Relaxed structures: Fe7B3

One point defect at a time was put into Fe7B3: Fe vacancy (site 1 of 3); B-on-Fe antisite (site 1 of 3); C interstitial. The perfect cell has 40 atoms. Its lattice was held, and the atoms relaxed.

Fe7B3 (P63mc), spin-polarized, relaxed in r2SCAN:
{"group": "P6_3mc", "cell": {"a": 7.191, "c": 4.273}, "sites": [["B", "6c", 0.1873, 0.3746, 0.776], ["Fe", "2b", "1/3", "2/3", 0.9958], ["Fe", "6c", 0.0853, 0.5426, 0.4834], ["Fe", "6c", 0.1268, 0.2537, 0.2276]]}

A neutral Fe vacancy (site 1 of 3) in Fe7B3 (P63mc), 40-atom cell, spin-polarized, relaxed in r2SCAN:
{"group": "P3m1", "cell": {"a": 7.191, "c": 8.547}, "sites": [["B", "3d", 0.1878, 0.3756, 0.3863], ["B", "3d", 0.1946, 0.3892, 0.8941], ["B", "3d", 0.3741, 0.187, 0.1348], ["B", "3d", 0.3752, 0.1876, 0.6412], ["Fe", "1b", "1/3", "2/3", 0.4966], ["Fe", "1c", "2/3", "1/3", 0.2443], ["Fe", "1c", "2/3", "1/3", 0.7496], ["Fe", "3d", 0.0845, 0.5423, 0.2374], ["Fe", "3d", 0.0884, 0.5442, 0.7411], ["Fe", "3d", 0.1261, 0.2522, 0.6121], ["Fe", "3d", 0.1269, 0.2539, 0.1147], ["Fe", "3d", 0.2498, 0.1249, 0.8665], ["Fe", "3d", 0.2556, 0.1278, 0.3624], ["Fe", "3d", 0.5387, 0.0773, 0.9892], ["Fe", "3d", 0.5429, 0.0858, 0.4919]]}

A neutral Fe vacancy (site 1 of 3) in Fe7B3 (P63mc), 40-atom cell, spin-polarized, relaxed in PBEsol:
{"group": "P3m1", "cell": {"a": 6.981, "c": 8.542}, "sites": [["B", "3d", 0.1451, 0.2901, 0.134], ["B", "3d", 0.1454, 0.2909, 0.6389], ["B", "3d", 0.5216, 0.0432, 0.3846], ["B", "3d", 0.5318, 0.0637, 0.9006], ["Fe", "1a", 0, 0, 0.2524], ["Fe", "1a", 0, 0, 0.7557], ["Fe", "1c", "2/3", "1/3", 0.5043], ["Fe", "3d", 0.0822, 0.5411, 0.1105], ["Fe", "3d", 0.0822, 0.5411, 0.6056], ["Fe", "3d", 0.2071, 0.4142, 0.3562], ["Fe", "3d", 0.2096, 0.4192, 0.8611], ["Fe", "3d", 0.2476, 0.1238, 0.4953], ["Fe", "3d", 0.2553, 0.1276, 0.992], ["Fe", "3d", 0.4205, 0.2102, 0.2402], ["Fe", "3d", 0.425, 0.2125, 0.7455]]}

A neutral B-on-Fe antisite (site 1 of 3) in Fe7B3 (P63mc), 40-atom cell, spin-polarized, relaxed in r2SCAN:
40
Lattice="7.1911 0 0 -3.5956 6.2277 0 0 0 8.5467" pbc="T T T"
B 0.241 4.297 0.487
Fe -0.004 1.642 0.951
Fe -2.181 5.413 0.951
Fe 2.173 5.412 0.98
B 2.015 1.17 1.17
B 5.171 1.169 1.15
B 3.592 3.903 1.15
Fe -1.308 3.403 2.018
Fe 3.6 2.085 2.079
Fe 1.335 3.38 2.098
Fe -0.007 5.703 2.098
Fe 1.363 0.793 3.101
Fe 5.814 0.799 3.085
Fe 3.593 4.646 3.085
B -0.016 2.335 3.305
B -1.587 5.056 3.305
B 1.578 5.069 3.316
Fe 3.59 0.556 4.193
Fe 2.271 2.841 4.193
Fe 4.93 2.853 4.172
Fe -0.004 4.156 4.247
Fe -0.013 1.576 5.228
Fe -2.242 5.438 5.228
Fe 2.221 5.44 5.233
B 2.011 1.167 5.462
B 5.157 1.171 5.474
B 3.587 3.89 5.474
Fe -1.364 3.371 6.297
Fe 1.317 3.371 6.3
Fe -0.023 5.692 6.3
Fe 3.58 2.073 6.405
Fe 5.825 0.749 7.409
Fe 1.342 0.781 7.385
Fe 3.556 4.679 7.409
B -0.031 2.408 7.586
B -1.531 5.007 7.586
B 1.404 4.969 7.687
Fe 4.962 2.871 8.447
Fe 3.582 0.449 8.47
Fe 2.174 2.887 8.47

A neutral B-on-Fe antisite (site 1 of 3) in Fe7B3 (P63mc), 40-atom cell, spin-polarized, relaxed in PBEsol:
40
Lattice="6.9808 0 0 -3.4904 6.0456 0 0 0 8.5417" pbc="T T T"
B 0.272 4.193 0.647
Fe -0.008 1.534 0.889
Fe -2.171 5.281 0.889
Fe 2.15 5.278 0.909
B 1.963 1.139 1.148
B 5.006 1.134 1.134
B 3.48 3.777 1.134
Fe -1.255 3.312 2.044
Fe 3.489 2.02 2.143
Fe 1.298 3.275 2.159
Fe -0.01 5.541 2.159
Fe 1.3 0.757 3.034
Fe 5.658 0.755 3.023
Fe 3.478 4.531 3.023
B -0.024 2.268 3.299
B -1.544 4.9 3.299
B 1.517 4.913 3.319
Fe 3.488 0.555 4.232
Fe 2.219 2.753 4.232
Fe 4.782 2.767 4.192
Fe -0.01 4.031 4.317
Fe -0.011 1.506 5.177
Fe -2.197 5.292 5.177
Fe 2.184 5.298 5.182
B 1.962 1.139 5.445
B 4.998 1.151 5.454
B 3.491 3.762 5.454
Fe -1.298 3.287 6.329
Fe 1.257 3.295 6.318
Fe -0.014 5.496 6.318
Fe 3.477 2.013 6.485
Fe 5.662 0.735 7.345
Fe 1.301 0.757 7.334
Fe 3.462 4.546 7.345
B -0.021 2.367 7.601
B -1.457 4.853 7.601
B 1.379 4.833 7.651
Fe 3.473 0.393 8.49
Fe 2.072 2.82 8.49
Fe 4.781 2.766 8.461

A neutral C interstitial in Fe7B3 (P63mc), 40-atom cell, spin-polarized, relaxed in r2SCAN:
{"group": "P3m1", "cell": {"a": 7.191, "c": 8.547}, "sites": [["B", "3d", 0.1873, 0.3745, 0.8832], ["B", "3d", 0.1894, 0.3788, 0.3957], ["B", "3d", 0.3754, 0.1877, 0.6377], ["B", "3d", 0.3832, 0.1916, 0.1352], ["C", "1a", 0, 0, 0.2379], ["Fe", "1b", "1/3", "2/3", 0.5006], ["Fe", "1b", "1/3", "2/3", 0.9989], ["Fe", "1c", "2/3", "1/3", 0.2515], ["Fe", "1c", "2/3", "1/3", 0.75], ["Fe", "3d", 0.0861, 0.543, 0.7412], ["Fe", "3d", 0.0861, 0.5431, 0.2423], ["Fe", "3d", 0.1259, 0.2518, 0.6172], ["Fe", "3d", 0.1262, 0.2524, 0.1081], ["Fe", "3d", 0.2534, 0.1267, 0.3619], ["Fe", "3d", 0.2557, 0.1278, 0.8626], ["Fe", "3d", 0.5427, 0.0853, 0.9906], ["Fe", "3d", 0.543, 0.0859, 0.4934]]}

A neutral C interstitial in Fe7B3 (P63mc), 40-atom cell, spin-polarized, relaxed in PBEsol:
{"group": "P3m1", "cell": {"a": 6.981, "c": 8.542}, "sites": [["B", "3d", 0.1882, 0.3764, 0.8816], ["B", "3d", 0.1909, 0.3817, 0.3947], ["B", "3d", 0.3773, 0.1886, 0.6382], ["B", "3d", 0.3834, 0.1917, 0.134], ["C", "1a", 0, 0, 0.2323], ["Fe", "1b", "1/3", "2/3", 0.0056], ["Fe", "1b", "1/3", "2/3", 0.5117], ["Fe", "1c", "2/3", "1/3", 0.2587], ["Fe", "1c", "2/3", "1/3", 0.7578], ["Fe", "3d", 0.0864, 0.5432, 0.7448], ["Fe", "3d", 0.0902, 0.5451, 0.2461], ["Fe", "3d", 0.1242, 0.2483, 0.6108], ["Fe", "3d", 0.1273, 0.2546, 0.1042], ["Fe", "3d", 0.2509, 0.1254, 0.8582], ["Fe", "3d", 0.2525, 0.1262, 0.3573], ["Fe", "3d", 0.5436, 0.0872, 0.9948], ["Fe", "3d", 0.5436, 0.0873, 0.4954]]}
